Relaxed structures from a DFT study of the reaction BH3(g) → BH2* + H* (dissociative adsorption) at two neighbouring top atoms (bare Si and bare Si) on otherwise H-covered 4H-SiC(0001)

They can include metastable forms and reference structures, such as a clean host or a free molecule. Learned potentials proposed many of the starting structures, and made any amorphous part.

A slab (BC48H25Si48), relaxed in r2SCAN+rVV10 with the first 36 atoms held:
122
Lattice="10.6518 0 0 -5.3259 9.2247 0 0 0 25" pbc="T T F"
H 1.775 0 6
H 7.101 0 6
H -0.888 1.538 6
H 4.438 1.538 6
H 1.775 3.075 6
H 7.101 3.075 6
H -0.888 4.612 6
H 4.438 4.612 6
H -3.551 6.15 6
H 1.775 6.15 6
H -0.888 7.687 6
H 4.438 7.687 6
C 1.775 0 7.08
C 7.101 0 7.08
C -0.888 1.538 7.08
C 4.438 1.538 7.08
C 1.775 3.075 7.08
C 7.101 3.075 7.08
C -0.888 4.612 7.08
C 4.438 4.612 7.08
C -3.551 6.15 7.08
C 1.775 6.15 7.08
C -0.888 7.687 7.08
C 4.438 7.687 7.08
Si 3.551 0 7.707
Si 8.877 0 7.707
Si 0.888 1.538 7.707
Si 6.213 1.538 7.707
Si -1.775 3.075 7.707
Si 3.551 3.075 7.707
Si 0.888 4.612 7.707
Si 6.213 4.612 7.707
Si -1.775 6.15 7.707
Si 3.551 6.15 7.707
Si -4.438 7.687 7.707
Si 0.888 7.687 7.707
C 3.551 0 9.589
C 8.877 0 9.589
C 0.888 1.538 9.589
C 6.213 1.537 9.588
C -1.775 3.075 9.588
C 3.55 3.075 9.589
C 0.888 4.612 9.589
C 6.213 4.613 9.589
C -1.775 6.15 9.589
C 3.551 6.149 9.589
C -4.438 7.687 9.588
C 0.887 7.687 9.589
Si 0 0 10.223
Si 5.326 0 10.223
Si 2.663 1.538 10.223
Si 7.989 1.538 10.222
Si 0 3.075 10.223
Si 5.326 3.075 10.222
Si -2.663 4.612 10.222
Si 2.663 4.612 10.224
Si 0 6.149 10.224
Si 5.326 6.15 10.223
Si -2.663 7.687 10.222
Si 2.662 7.687 10.222
C 0 0.001 12.113
C 5.326 -0.001 12.113
C 2.663 1.538 12.114
C 7.989 1.537 12.111
C 0 3.075 12.113
C 5.326 3.075 12.111
C -2.663 4.612 12.111
C 2.663 4.612 12.114
C 0.001 6.148 12.114
C 5.326 6.151 12.114
C -2.664 7.688 12.112
C 2.662 7.686 12.111
Si 3.55 0 12.739
Si 0.888 1.54 12.744
Si 6.214 1.538 12.738
Si -1.775 3.075 12.74
Si 3.551 3.075 12.743
Si 0.889 4.609 12.745
Si 6.214 4.612 12.738
Si 3.55 6.149 12.739
Si -1.776 6.15 12.738
Si -4.438 7.688 12.741
Si 0.888 7.686 12.741
Si 3.55 9.224 12.737
C 3.55 0.001 14.624
C 0.884 1.537 14.629
C 6.215 1.537 14.622
C -1.776 3.075 14.626
C 3.553 3.075 14.624
C 0.885 4.612 14.631
C 6.215 4.613 14.623
C 3.55 6.149 14.625
C -1.777 6.152 14.62
C -4.438 7.688 14.63
C 0.887 7.686 14.63
C 3.548 9.222 14.618
Si 1.775 0.004 15.24
Si 7.102 0.001 15.242
Si 4.441 1.538 15.238
Si 9.758 1.533 15.241
Si 7.1 3.075 15.242
Si -0.893 4.616 15.243
Si 4.44 4.611 15.239
Si -3.55 6.149 15.243
Si 1.775 6.147 15.241
Si -0.89 7.687 15.242
Si 4.435 7.688 15.242
Si 1.781 3.074 15.29
H 1.783 0.03 16.738
H 7.106 0.004 16.733
H 4.449 1.523 16.729
H 9.731 1.51 16.729
H 7.097 3.074 16.733
H -0.916 4.636 16.732
H 4.446 4.625 16.73
H -3.547 6.146 16.734
H 1.782 6.128 16.737
H -0.894 7.685 16.734
H 4.43 7.691 16.734
B 1.762 3.055 17.318
H 0.735 3.033 17.922
H 2.769 3.055 17.957
